Relaxed structures from a DFT study of a Si dangling bond (backed by two O and one Si) near the interface of SiO2 on Si0.75Ge0.25(110) strained to Si

They can include metastable forms and reference structures, such as a clean host or a free molecule. Learned potentials proposed many of the starting structures, and made any amorphous part.

A reaction's end (Ge24H8O74Si128), relaxed in r2SCAN:
234
Lattice="10.8886 0 0 0 11.5491 0 -0.1192 0.8476 31.2664" pbc="T T T"
Si 1.501 4.088 0.547
Si 1.495 0.32 0.615
Si 7.936 2.156 0.627
Si 7.967 6.075 0.632
Si 1.463 7.897 0.647
Si 2.856 6.028 0.684
Si 2.727 9.879 0.699
Si 6.632 0.213 0.849
Si 2.9 2.201 0.771
Si 6.686 4.13 0.834
Si 6.711 8.032 0.839
Si 8.074 9.933 0.802
Si 0.007 0.299 2.502
Si 9.496 2.197 2.451
Si 0.018 4.116 2.457
Si 9.498 6.022 2.461
Ge 0.019 7.948 2.569
Si 9.542 9.921 2.616
Si 4.028 6.044 2.714
Si 3.99 9.902 2.689
Si 5.35 0.245 2.779
Si 4.048 2.178 2.785
Ge 5.404 4.12 2.807
Ge 5.396 7.992 2.791
Si 1.242 0.267 4.538
Si 8.163 2.19 4.46
Si 1.288 4.156 4.488
Si 8.204 6.041 4.489
Si 6.788 0.286 4.613
Ge 2.617 2.196 4.642
Si 2.671 6.043 4.606
Si 1.303 7.941 4.61
Ge 2.648 9.899 4.633
Ge 8.188 9.9 4.598
Si 6.859 4.126 4.655
Si 6.826 7.943 4.668
Si 10.855 0.243 6.505
Ge 9.471 2.167 6.474
Ge -0.016 4.148 6.491
Si 4.085 6.04 6.506
Si 9.502 6.086 6.459
Si 5.463 0.254 6.556
Ge 4.081 2.205 6.586
Si 5.475 4.142 6.554
Si -0.02 7.977 6.552
Si 5.438 7.969 6.569
Si 4.085 9.896 6.56
Si 9.517 9.887 6.575
Ge 8.131 6.061 8.416
Ge 1.349 0.266 8.467
Si 6.798 0.263 8.485
Si 2.708 2.219 8.526
Si 8.133 2.188 8.463
Si 1.34 4.105 8.475
Si 6.782 4.1 8.49
Ge 2.723 6.048 8.475
Si 1.343 7.994 8.482
Si 6.756 8.004 8.522
Si 2.743 9.873 8.5
Si 8.154 9.895 8.494
Si 9.496 2.187 10.39
Si -0.003 4.086 10.406
Si 4.087 6.085 10.43
Ge 9.552 6.062 10.39
Si 0.029 8.018 10.444
Si 9.522 9.896 10.411
Si -0.027 11.818 10.437
Ge 5.415 11.813 10.439
Si 4.021 2.2 10.457
Ge 5.426 4.124 10.458
Si 5.438 7.987 10.478
Si 4.044 9.862 10.468
Si 8.138 2.193 12.318
Si 1.338 4.107 12.342
Si 2.692 2.188 12.386
Si 6.789 4.098 12.415
Ge 2.696 6.067 12.357
Ge 8.143 6.056 12.371
Si 1.324 8.02 12.426
Si 6.747 7.991 12.439
Si 2.724 9.9 12.423
Ge 8.169 9.894 12.381
Si 1.357 11.803 12.356
Si 6.784 11.831 12.396
Ge 9.55 2.228 14.232
Si 4.072 2.171 14.293
Si 5.438 4.077 14.342
Si 0.025 4.164 14.281
Si 9.546 6.075 14.285
Ge 0.022 11.777 14.34
Si 5.433 11.823 14.322
Ge 4.099 6.068 14.354
Si 0 7.981 14.387
Si 5.436 8.03 14.41
Si 4.04 9.915 14.404
Si 9.502 9.854 14.361
Si 1.455 4.095 16.148
Si 2.77 2.163 16.231
Ge 8.102 6.072 16.172
Si 8.102 9.902 16.246
Si 6.831 11.854 16.213
Ge 8.255 2.216 16.255
Si 6.769 4.102 16.273
Si 2.712 6.041 16.286
Si 1.36 11.836 16.324
Si 6.697 8.023 16.415
Si 2.712 9.912 16.395
Ge 1.272 7.975 16.459
Si 9.532 5.896 18.03
Si 0.197 4.155 18.075
Si 5.529 11.853 18.138
Si 4.113 2.177 18.16
Si 9.693 2.276 18.192
Si 5.437 4.095 18.226
Si 4.026 5.983 18.218
Si 9.418 9.964 18.163
Si 4.089 10.059 18.339
Si 0.008 11.772 18.27
Si 10.628 7.948 18.411
Si 5.253 7.956 18.395
O 8.488 5.375 19.224
H 3.218 2.139 19.355
O 8.631 2.65 19.405
O 1.044 4.315 19.492
O 8.46 10.128 19.526
O 6.422 11.799 19.529
O 6.342 3.976 19.614
O 3.105 5.957 19.583
O 0.903 11.497 19.624
O 3.392 10.651 19.731
Si 7.926 4.015 19.917
O 5.984 7.644 19.866
H 8.228 6.92 20.12
H 8.45 8.467 20.128
Si 1.906 5.31 20.444
Si 1.979 10.686 20.534
Si 7.373 10.894 20.46
O 8.681 7.641 20.579
Si 0.482 8.008 20.677
O 1.672 9.119 20.718
O 1.01 6.507 21.048
O 6.603 9.727 21.281
Si 6.009 8.216 21.382
O 8.274 4.136 21.464
O 8.073 11.886 21.52
O 2.482 4.455 21.672
H 10.479 8.451 21.751
O 4.517 8.346 22.017
O 1.956 11.425 21.968
O 6.75 7.209 22.443
O 3.117 2.066 22.605
O 4.937 3.987 22.573
Si 3.35 3.661 22.744
Si 8.705 4.62 22.927
Si 7.689 0.852 23.006
O 6.594 2.029 22.971
O 9.095 6.195 22.981
Si 2.072 0.964 23.163
O 9.963 3.76 23.439
Si 7.998 7.279 23.494
O 0.696 1.71 23.592
Si 6.072 3.419 23.593
Si 4.353 8.394 23.63
O 8.303 8.876 23.653
O 9.021 1.316 23.761
O 7.359 4.375 23.811
O 6.997 11.204 23.803
O 3.066 9.264 24.029
Si 10.21 2.323 24.156
O 4.089 6.895 24.213
O 2.923 4.038 24.271
O 5.698 9.034 24.288
Si 7.149 9.744 24.428
O 2.625 11.779 24.5
O 0.698 10.121 24.944
O 5.337 3.267 25.038
H 0.262 9.266 24.961
Si 2.304 10.28 25.034
O 7.79 6.852 25.067
Si 3.893 3.8 25.558
Si 3.591 6.705 25.747
O 10.136 2.558 25.767
O 1.985 6.942 25.855
O 7.539 9.938 25.985
O 10.274 7.173 26.115
O 9.07 4.893 26.334
O 4.004 5.24 26.298
Si 8.796 6.487 26.283
O 3.266 2.688 26.53
H 6.613 12.267 26.519
O 4.338 7.853 26.594
O 2.835 10.039 26.551
Si 9.463 3.446 26.943
Si 0.785 7.035 26.929
Si 6.73 10.9 27.027
Si 4.037 9.271 27.315
O 5.279 10.271 27.257
O 8.126 2.801 27.607
O 8.137 7.049 27.643
O 1.372 1.314 27.791
O 0.843 5.766 27.9
O 0.998 8.31 27.886
Si 2.646 2.288 27.952
O 10.47 3.578 28.209
O 7.471 10.898 28.464
O 9.863 12.04 28.549
O 2.168 3.639 28.716
O 9.675 9.437 28.711
Si 0.779 4.462 28.827
O 3.731 1.49 28.854
O 7.381 4.952 28.918
O 3.816 8.858 28.87
Si 7.454 3.353 28.978
Si 7.422 6.551 28.995
Si 0.536 12.131 28.96
O 5.93 2.838 29.066
O 5.913 7.143 29.082
Si 0.35 9.188 29.059
O 1.107 10.621 29.131
Si 8.931 10.825 29.097
Si 4.802 2.069 29.917
Si 4.756 7.976 29.858
O 8.307 2.907 30.297
O 8.315 6.981 30.292
O 0.662 1.34 30.39
O 0.537 4.858 30.378
O 0.474 8.515 30.522
O 3.792 6.956 30.67
O 8.872 10.913 30.706
O 5.518 0.908 30.784
H 3.557 10.745 30.829
O 4.004 3.061 30.917
O 5.507 8.996 30.863
H 5.595 5.025 30.983

A reaction's end (Ge24H8O74Si128), relaxed in r2SCAN:
234
Lattice="10.8886 0 0 0 11.5491 0 -0.1192 0.8476 31.2664" pbc="T T T"
Si 1.505 4.095 0.549
Si 1.494 0.326 0.618
Si 7.935 2.161 0.629
Si 7.97 6.08 0.624
Si 1.463 7.902 0.648
Si 2.86 6.037 0.673
Si 2.726 9.884 0.698
Si 6.632 0.216 0.85
Si 2.901 2.205 0.773
Si 6.687 4.136 0.83
Si 6.713 8.036 0.836
Si 8.075 9.937 0.804
Si 0.006 0.304 2.503
Si 9.497 2.203 2.451
Si 0.019 4.121 2.457
Si 9.497 6.026 2.459
Ge 0.017 7.952 2.567
Si 9.542 9.925 2.617
Si 4.029 6.048 2.706
Si 3.99 9.906 2.687
Si 5.349 0.248 2.779
Si 4.048 2.183 2.786
Ge 5.405 4.124 2.804
Ge 5.396 7.995 2.787
Si 1.24 0.271 4.538
Si 8.162 2.194 4.46
Si 1.287 4.16 4.488
Si 8.202 6.044 4.488
Si 6.787 0.289 4.612
Ge 2.615 2.2 4.642
Si 2.67 6.047 4.598
Si 1.301 7.944 4.605
Ge 2.646 9.902 4.629
Ge 8.186 9.904 4.598
Si 6.858 4.13 4.653
Si 6.825 7.946 4.665
Si 10.852 0.245 6.505
Ge 9.468 2.17 6.474
Si 5.471 4.144 6.55
Ge -0.019 4.151 6.49
Si 4.083 6.043 6.499
Si 9.498 6.088 6.46
Si -0.025 7.979 6.544
Si 5.459 0.258 6.553
Ge 4.077 2.208 6.587
Si 5.435 7.972 6.564
Si 4.083 9.899 6.556
Si 9.513 9.889 6.575
Ge 8.125 6.062 8.418
Ge 1.346 0.267 8.466
Si 6.793 0.266 8.482
Si 2.703 2.221 8.527
Si 8.128 2.19 8.461
Si 1.336 4.107 8.474
Si 6.776 4.102 8.487
Ge 2.719 6.05 8.468
Si 1.339 7.995 8.47
Si 6.75 8.006 8.519
Si 2.739 9.874 8.494
Si 8.147 9.898 8.493
Si 9.492 2.188 10.388
Si -0.01 4.087 10.403
Si 4.08 6.085 10.425
Ge 9.545 6.062 10.393
Si 0.02 8.019 10.423
Si 9.515 9.9 10.41
Si -0.032 11.819 10.434
Ge 5.408 11.815 10.436
Si 4.014 2.202 10.46
Ge 5.419 4.124 10.454
Si 5.432 7.987 10.473
Si 4.038 9.863 10.463
Si 8.137 2.193 12.317
Si 1.323 4.103 12.344
Ge 2.682 6.065 12.348
Si 2.681 2.188 12.39
Si 6.785 4.094 12.408
Ge 8.138 6.053 12.381
Si 1.312 8.02 12.397
Si 6.747 7.992 12.431
Si 2.712 9.9 12.413
Ge 8.165 9.899 12.385
Si 1.347 11.805 12.356
Si 6.78 11.835 12.39
Ge 9.526 2.22 14.249
Si 4.059 2.173 14.299
Si 5.431 4.072 14.329
Si 0.014 4.154 14.289
Ge 4.103 6.065 14.33
Si 9.534 6.064 14.304
Si -0.023 7.981 14.342
Ge 0.019 11.782 14.348
Si 5.422 11.828 14.309
Si 5.431 8.031 14.393
Si 4.038 9.92 14.384
Si 9.49 9.865 14.375
Si 1.457 4.098 16.15
Ge 8.091 6.052 16.201
Si 6.769 11.836 16.231
Si 2.781 2.168 16.257
Ge 8.212 2.199 16.27
Si 6.743 4.094 16.268
Si 2.73 6.033 16.264
Ge 1.314 7.975 16.346
Si 8.075 9.908 16.26
Si 1.358 11.848 16.336
Si 6.695 8.012 16.39
Si 2.719 9.924 16.374
Si 0.195 4.184 18.072
Si 9.526 5.936 18.064
Si 4.118 2.178 18.207
Si 9.668 2.322 18.19
Si 5.44 4.11 18.239
Si 4.027 5.991 18.21
Si 10.675 7.978 18.227
Si 9.417 9.975 18.16
Si 5.472 11.806 18.18
Si -0.023 11.809 18.269
Si 5.292 7.94 18.37
Si 4.03 9.985 18.367
H 3.2 2.148 19.386
O 8.63 2.746 19.401
O 8.595 5.493 19.354
O 1.069 4.299 19.483
O 6.464 11.737 19.5
O 6.381 4.097 19.6
O 3.088 5.999 19.564
O 8.557 10.099 19.592
O 0.859 11.55 19.637
O 6.1 7.664 19.803
O 3.195 10.348 19.755
Si 7.96 4.124 19.946
Si 1.899 5.331 20.426
Si 0.32 7.936 20.488
Si 7.421 10.873 20.461
Si 1.824 10.647 20.579
H 9.244 8.823 20.846
O 0.95 6.521 20.968
O 1.213 9.201 20.96
O 9.731 8.054 21.176
Si 6.114 8.182 21.331
O 6.655 9.713 21.288
O 8.25 4.13 21.509
O 8.081 11.894 21.52
O 2.502 4.541 21.687
O 4.634 8.222 22.005
O 1.979 11.451 21.962
O 6.997 7.216 22.303
O 3.086 2.118 22.577
O 4.955 3.987 22.586
Si 3.357 3.704 22.746
Si 7.696 0.827 23.019
O 6.606 2.01 23.003
Si 8.725 4.582 22.966
O 9.2 6.129 23.054
Si 2.1 0.979 23.163
O 9.97 3.685 23.443
H 1.074 7.79 23.416
Si 8.139 7.286 23.471
H 0.489 7.354 23.547
O 0.713 1.661 23.648
Si 6.084 3.407 23.611
Si 4.446 8.339 23.613
O 8.42 8.887 23.664
O 9.031 1.251 23.794
O 7 11.159 23.787
O 7.374 4.354 23.853
O 3.199 9.284 23.978
Si 10.216 2.267 24.186
O 4.113 6.866 24.22
O 2.937 4.063 24.278
O 5.816 8.925 24.259
Si 7.226 9.711 24.425
O 2.731 11.794 24.468
H 0.4 9.265 24.66
O 0.799 10.117 24.85
O 5.335 3.249 25.049
O 7.841 6.873 25.04
Si 2.401 10.285 24.975
Si 3.9 3.8 25.566
O 10.132 2.529 25.79
Si 3.628 6.698 25.763
O 2.028 6.947 25.888
O 7.591 9.934 25.984
O 10.302 7.153 26.126
O 9.075 4.884 26.323
O 4.035 5.234 26.317
Si 8.818 6.483 26.274
H 6.673 0.722 26.491
O 3.252 2.695 26.531
O 2.876 10.028 26.507
O 4.394 7.853 26.583
Si 9.465 3.443 26.949
Si 0.811 7.043 26.942
Si 6.769 10.906 27.005
O 5.309 10.287 27.208
Si 4.078 9.277 27.288
O 8.127 2.803 27.615
O 8.143 7.041 27.629
O 1.371 1.318 27.795
O 0.868 5.778 27.921
O 1.014 8.324 27.893
Si 2.645 2.292 27.957
O 10.473 3.591 28.211
O 7.477 10.9 28.459
O 9.864 12.045 28.553
O 2.169 3.639 28.73
O 9.681 9.441 28.712
Si 0.783 4.468 28.836
O 3.849 8.881 28.845
O 3.735 1.493 28.853
O 7.385 4.956 28.924
Si 7.455 3.357 28.983
Si 7.431 6.555 28.987
Si 0.537 12.137 28.966
O 5.931 2.845 29.071
O 5.924 7.15 29.079
Si 0.355 9.196 29.061
O 1.11 10.629 29.14
Si 8.935 10.827 29.098
Si 4.766 7.989 29.847
Si 4.804 2.071 29.918
O 8.309 2.909 30.301
O 8.323 6.988 30.286
O 0.659 1.348 30.395
O 0.533 4.857 30.387
O 0.473 8.521 30.525
O 3.786 6.977 30.652
O 8.872 10.917 30.707
O 5.52 0.91 30.784
H 3.555 10.748 30.828
O 4.006 3.061 30.92
O 5.512 9.005 30.859
H 5.591 5.031 30.982

A reaction's end (Ge24H8O74Si128), relaxed in r2SCAN:
234
Lattice="10.8886 0 0 0 11.5491 0 -0.1192 0.8476 31.2664" pbc="T T T"
Si 1.503 4.09 0.55
Si 1.497 0.321 0.614
Si 7.937 2.156 0.629
Si 7.967 6.075 0.635
Si 1.464 7.898 0.647
Si 2.856 6.029 0.687
Si 2.729 9.879 0.698
Si 6.633 0.212 0.848
Si 2.902 2.202 0.771
Si 6.687 4.129 0.836
Si 6.712 8.033 0.837
Si 8.077 9.934 0.803
Si 0.009 0.297 2.501
Si 9.498 2.194 2.451
Si 0.019 4.113 2.457
Si 9.5 6.02 2.461
Ge 0.021 7.946 2.569
Si 9.543 9.918 2.618
Si 4.03 6.044 2.715
Si 3.991 9.901 2.688
Si 5.351 0.243 2.779
Si 4.049 2.177 2.784
Ge 5.404 4.118 2.807
Ge 5.398 7.991 2.79
Si 1.244 0.263 4.537
Si 8.165 2.186 4.46
Si 1.29 4.152 4.487
Si 8.205 6.038 4.488
Si 6.79 0.282 4.612
Ge 2.618 2.192 4.641
Si 2.672 6.04 4.605
Si 1.305 7.938 4.609
Ge 2.65 9.895 4.631
Ge 8.19 9.896 4.598
Si 6.861 4.123 4.654
Si 6.829 7.94 4.666
Si 10.857 0.237 6.503
Ge 9.473 2.162 6.473
Ge -0.014 4.142 6.489
Si 4.087 6.034 6.504
Si 9.504 6.08 6.457
Si 5.465 0.249 6.555
Ge 4.084 2.199 6.584
Si 5.477 4.136 6.552
Si -0.019 7.972 6.55
Si 5.44 7.963 6.567
Si 4.088 9.89 6.558
Si 9.519 9.881 6.574
Ge 8.133 6.053 8.414
Ge 1.352 0.258 8.464
Si 6.801 0.256 8.484
Si 2.71 2.211 8.523
Si 8.135 2.18 8.461
Si 1.343 4.097 8.472
Si 6.785 4.093 8.488
Ge 2.725 6.041 8.473
Si 1.346 7.987 8.479
Si 6.758 7.997 8.52
Si 2.746 9.866 8.497
Si 8.156 9.888 8.492
Si 9.499 2.177 10.387
Si -0.001 4.076 10.401
Si 4.089 6.076 10.427
Ge 9.556 6.053 10.385
Si 0.032 8.009 10.44
Si 9.525 9.887 10.408
Si -0.024 11.809 10.432
Ge 5.418 11.804 10.439
Si 4.024 2.191 10.453
Ge 5.428 4.115 10.455
Si 5.44 7.978 10.475
Si 4.047 9.853 10.464
Si 8.141 2.182 12.315
Si 1.34 4.096 12.338
Si 2.695 2.176 12.381
Si 6.793 4.088 12.41
Ge 8.146 6.046 12.365
Ge 2.698 6.056 12.354
Si 1.327 8.009 12.421
Si 6.751 7.98 12.435
Si 2.728 9.889 12.418
Ge 8.173 9.883 12.378
Si 1.36 11.792 12.351
Si 6.788 11.819 12.396
Ge 9.55 2.214 14.229
Si 4.081 2.159 14.283
Si 5.443 4.065 14.336
Si 0.024 4.152 14.274
Ge 4.103 6.055 14.349
Si 9.549 6.066 14.277
Ge 0.024 11.764 14.333
Si 5.44 11.81 14.325
Si 0.003 7.97 14.382
Si 5.439 8.017 14.405
Si 9.503 9.842 14.36
Si 4.046 9.902 14.397
Si 1.461 4.08 16.134
Si 2.776 2.151 16.215
Ge 8.104 6.062 16.163
Si 8.108 9.89 16.248
Si 6.829 11.838 16.226
Ge 8.256 2.199 16.253
Si 6.777 4.088 16.266
Si 2.714 6.027 16.28
Si 1.37 11.824 16.31
Si 6.7 8.014 16.411
Si 2.714 9.898 16.382
Ge 1.272 7.961 16.455
Si 9.541 5.868 18.013
Si 4.106 2.17 18.15
Si 0.204 4.13 18.058
Si 9.701 2.247 18.182
Si 5.449 4.074 18.219
Si 4.04 5.964 18.206
Si 9.408 9.952 18.179
Si 0.015 11.748 18.247
Si 5.519 11.847 18.154
Si 4.077 10.05 18.332
Si 10.609 7.935 18.395
Si 5.241 7.952 18.382
O 8.502 5.314 19.189
H 3.206 2.143 19.341
O 8.646 2.602 19.41
O 1.05 4.3 19.477
O 8.471 10.236 19.499
O 6.353 3.938 19.609
O 3.127 5.927 19.578
O 0.9 11.502 19.616
O 6.38 11.814 19.56
O 3.364 10.6 19.732
Si 7.94 3.973 19.901
H 7.921 7.135 19.905
O 5.946 7.649 19.869
Si 1.918 5.288 20.426
O 8.558 7.639 20.426
Si 1.96 10.697 20.543
Si 7.379 10.913 20.456
Si 0.49 7.99 20.635
O 1.606 9.149 20.803
O 1.032 6.498 21.024
H 8.91 6.974 21.033
O 6.6 9.754 21.281
O 8.298 4.125 21.449
Si 6.005 8.254 21.374
O 8.064 11.909 21.527
O 2.468 4.439 21.669
H 10.373 8.321 21.651
O 4.514 8.381 22.019
O 1.959 11.463 21.962
O 6.739 7.242 22.443
O 3.138 2.076 22.638
O 4.931 4.015 22.573
Si 3.349 3.674 22.752
Si 8.697 4.633 22.911
O 9.053 6.232 22.917
Si 7.686 0.878 23.005
O 6.581 2.048 22.975
Si 2.069 0.986 23.169
O 9.965 3.815 23.463
Si 7.961 7.295 23.522
O 0.695 1.75 23.578
Si 6.063 3.44 23.589
Si 4.347 8.422 23.629
O 9.015 1.37 23.75
O 8.292 8.881 23.688
O 7.35 4.402 23.791
O 7.013 11.233 23.825
O 3.058 9.285 24.035
Si 10.213 2.36 24.154
O 4.091 6.92 24.212
O 2.921 4.067 24.275
O 5.69 9.063 24.293
Si 7.141 9.771 24.445
O 2.594 11.793 24.512
O 5.338 3.296 25.039
H 0.253 9.262 24.999
O 0.683 10.119 24.959
Si 2.289 10.29 25.045
O 7.79 6.825 25.075
Si 3.891 3.823 25.561
Si 3.593 6.726 25.746
O 10.147 2.57 25.768
O 1.985 6.957 25.853
O 7.52 9.953 26.006
O 10.273 7.172 26.114
O 9.072 4.892 26.349
O 4.006 5.263 26.301
Si 8.8 6.483 26.298
H 6.598 0.735 26.538
O 3.268 2.707 26.529
O 4.338 7.874 26.593
O 2.826 10.051 26.56
Si 0.787 7.038 26.93
Si 9.47 3.444 26.953
Si 6.717 10.918 27.048
Si 4.029 9.285 27.325
O 5.266 10.291 27.285
O 8.132 2.797 27.611
O 8.138 7.055 27.649
O 1.377 1.319 27.788
O 0.846 5.763 27.892
O 0.991 8.311 27.888
Si 2.65 2.295 27.951
O 10.476 3.577 28.218
O 7.469 10.916 28.479
O 9.866 12.047 28.548
O 2.173 3.643 28.72
O 9.672 9.446 28.712
O 3.737 1.494 28.848
Si 0.784 4.465 28.831
O 7.383 4.953 28.912
O 3.806 8.854 28.875
Si 7.456 3.353 28.98
Si 7.419 6.551 28.998
Si 0.541 12.136 28.958
O 5.933 2.839 29.066
O 5.91 7.142 29.08
Si 0.346 9.194 29.061
O 1.107 10.624 29.126
Si 8.933 10.836 29.102
Si 4.804 2.069 29.916
Si 4.754 7.974 29.86
O 8.31 2.911 30.299
O 8.314 6.979 30.294
O 0.668 1.343 30.388
O 0.541 4.867 30.378
O 0.472 8.52 30.523
O 3.793 6.952 30.673
O 8.882 10.922 30.711
O 5.519 0.908 30.782
H 3.557 10.744 30.828
O 4.005 3.06 30.915
O 5.507 8.995 30.86
H 5.598 5.024 30.982

A reaction's end (Ge24H8O74Si128), relaxed in r2SCAN:
234
Lattice="10.8886 0 0 0 11.5491 0 -0.1192 0.8476 31.2664" pbc="T T T"
Si 1.495 0.323 0.618
Si 7.935 2.157 0.632
Si 1.504 4.092 0.551
Si 7.969 6.077 0.63
Si 1.463 7.899 0.644
Si 2.859 6.033 0.675
Si 2.727 9.881 0.696
Si 2.901 2.203 0.774
Si 6.687 4.132 0.832
Si 6.712 8.034 0.835
Si 8.074 9.935 0.803
Si 6.631 0.214 0.85
Si 0.007 0.301 2.502
Si 9.498 2.2 2.452
Si 0.019 4.119 2.458
Si 9.498 6.025 2.461
Ge 0.019 7.95 2.564
Si 9.542 9.923 2.616
Si 4.029 6.047 2.707
Si 3.99 9.904 2.686
Si 5.349 0.246 2.78
Si 4.049 2.181 2.786
Ge 5.404 4.122 2.804
Ge 5.396 7.994 2.787
Si 1.242 0.269 4.537
Si 8.163 2.192 4.46
Si 1.288 4.159 4.487
Si 8.203 6.043 4.489
Si 6.788 0.288 4.612
Ge 2.615 2.199 4.642
Si 2.67 6.046 4.598
Si 1.302 7.943 4.602
Ge 2.647 9.9 4.629
Ge 8.187 9.902 4.596
Si 6.859 4.128 4.651
Si 6.826 7.945 4.664
Si 10.854 0.245 6.503
Ge 9.47 2.169 6.473
Si 5.474 4.144 6.547
Ge -0.018 4.15 6.489
Si 4.085 6.042 6.497
Si 9.5 6.088 6.46
Si -0.023 7.979 6.54
Si 5.461 0.258 6.554
Ge 4.08 2.208 6.585
Si 5.437 7.971 6.563
Si 4.085 9.898 6.554
Si 9.515 9.889 6.571
Ge 8.128 6.063 8.418
Ge 1.35 0.268 8.463
Si 6.794 0.267 8.484
Si 2.706 2.221 8.525
Si 8.13 2.19 8.461
Si 1.339 4.108 8.472
Si 6.78 4.102 8.482
Ge 2.722 6.05 8.465
Si 1.343 7.996 8.464
Si 6.753 8.006 8.517
Si 2.743 9.875 8.493
Si 8.149 9.899 8.487
Si 9.496 2.188 10.386
Si -0.007 4.088 10.401
Ge 5.424 4.125 10.447
Si 4.083 6.085 10.42
Ge 9.549 6.064 10.394
Si 0.023 8.021 10.416
Si 9.52 9.902 10.4
Si -0.027 11.821 10.429
Ge 5.411 11.817 10.44
Si 4.018 2.204 10.458
Si 5.435 7.988 10.472
Si 4.042 9.865 10.461
Si 8.143 2.194 12.317
Si 1.324 4.104 12.343
Ge 2.684 6.066 12.343
Si 2.686 2.19 12.387
Si 6.792 4.096 12.398
Ge 8.143 6.056 12.383
Si 1.316 8.022 12.388
Si 6.753 7.996 12.428
Si 2.717 9.902 12.411
Ge 8.169 9.903 12.37
Si 1.353 11.807 12.35
Si 6.784 11.838 12.396
Si 4.066 2.175 14.295
Ge 9.528 2.215 14.253
Si 5.434 4.076 14.312
Si 0.013 4.154 14.288
Ge 4.112 6.071 14.319
Si 9.538 6.068 14.31
Si -0.02 7.986 14.33
Ge 0.03 11.784 14.342
Si 5.43 11.832 14.322
Si 5.438 8.037 14.39
Si 4.045 9.926 14.383
Si 9.495 9.872 14.354
Si 1.47 4.108 16.137
Si 6.756 4.088 16.241
Ge 8.086 6.055 16.207
Si 8.088 9.916 16.236
Si 2.79 2.178 16.255
Ge 8.208 2.188 16.274
Si 2.74 6.044 16.251
Ge 1.326 7.986 16.323
Si 6.752 11.826 16.268
Si 1.367 11.857 16.334
Si 6.704 8.026 16.388
Si 2.729 9.932 16.372
Si 9.549 5.953 18.049
Si 0.21 4.197 18.055
Si 9.413 9.993 18.143
Si 4.121 2.199 18.21
Si 9.68 2.34 18.178
Si 5.468 4.119 18.205
Si 4.059 5.992 18.182
Si 10.688 8.001 18.192
Si 5.441 11.805 18.234
Si -0.023 11.826 18.259
Si 5.304 7.95 18.371
Si 3.998 9.969 18.395
H 3.196 2.207 19.384
O 8.668 2.791 19.406
O 8.677 5.549 19.416
O 1.075 4.326 19.47
O 8.48 10.159 19.489
O 6.428 4.16 19.554
O 3.157 5.953 19.557
O 0.858 11.602 19.635
O 6.4 11.775 19.575
O 6.113 7.664 19.803
O 3.094 10.23 19.765
Si 7.992 4.162 19.948
Si 1.94 5.333 20.408
Si 0.288 7.924 20.453
Si 7.418 10.877 20.457
Si 1.748 10.64 20.59
H 9.167 7.123 20.836
O 1.04 6.565 20.933
O 1 9.265 21.006
O 9.659 7.925 21.061
Si 6.125 8.195 21.33
O 6.649 9.723 21.292
O 8.232 4.161 21.518
O 8.104 11.884 21.519
O 2.501 4.53 21.68
O 4.645 8.214 22.007
O 1.969 11.441 21.967
O 7.015 7.221 22.296
O 3.085 2.107 22.572
O 4.956 3.973 22.581
Si 3.356 3.693 22.739
Si 7.706 0.817 23.011
O 6.619 2.005 22.993
Si 8.712 4.578 22.986
O 9.185 6.13 23.069
Si 2.097 0.972 23.163
O 9.96 3.68 23.446
H 1.027 7.81 23.365
Si 8.122 7.288 23.501
O 0.715 1.664 23.65
Si 6.08 3.391 23.609
H 0.476 7.361 23.576
Si 4.45 8.336 23.613
O 8.424 8.88 23.694
O 9.034 1.242 23.801
O 7 11.158 23.784
O 7.363 4.346 23.869
O 3.202 9.28 23.974
Si 10.215 2.261 24.19
O 4.115 6.863 24.218
O 2.934 4.055 24.27
O 5.82 8.919 24.263
Si 7.225 9.716 24.433
O 2.729 11.788 24.469
H 0.402 9.265 24.619
O 0.8 10.106 24.853
O 5.326 3.227 25.042
Si 2.402 10.279 24.974
O 7.821 6.857 25.059
Si 3.894 3.79 25.56
O 10.134 2.526 25.794
Si 3.625 6.69 25.759
O 2.025 6.937 25.883
O 7.583 9.945 25.992
O 10.297 7.144 26.12
O 9.072 4.876 26.328
O 4.034 5.224 26.309
Si 8.815 6.474 26.285
H 6.645 0.725 26.503
O 3.245 2.689 26.527
O 2.877 10.022 26.506
O 4.389 7.843 26.584
Si 0.807 7.039 26.937
Si 9.464 3.436 26.954
Si 6.757 10.909 27.017
O 5.306 10.274 27.226
Si 4.073 9.266 27.292
O 8.127 2.795 27.619
O 8.15 7.039 27.641
O 1.37 1.315 27.795
O 0.862 5.776 27.919
O 1.007 8.322 27.884
Si 2.643 2.289 27.956
O 10.472 3.587 28.215
O 7.474 10.908 28.466
O 9.864 12.044 28.553
O 2.169 3.639 28.727
O 9.677 9.441 28.712
Si 0.783 4.467 28.836
O 3.839 8.865 28.848
O 3.735 1.493 28.851
O 7.388 4.951 28.925
Si 7.455 3.352 28.986
Si 7.432 6.55 28.995
Si 0.537 12.134 28.966
O 5.93 2.842 29.072
O 5.924 7.144 29.081
Si 0.352 9.193 29.057
O 1.109 10.626 29.136
Si 8.934 10.829 29.1
Si 4.764 7.981 29.849
Si 4.802 2.07 29.918
O 8.309 2.905 30.303
O 8.323 6.982 30.292
O 0.661 1.345 30.394
O 0.535 4.856 30.387
O 0.475 8.516 30.519
O 3.789 6.967 30.657
O 8.875 10.915 30.708
O 5.518 0.909 30.785
H 3.556 10.747 30.826
O 4.003 3.06 30.919
O 5.51 9 30.858
H 5.594 5.027 30.981
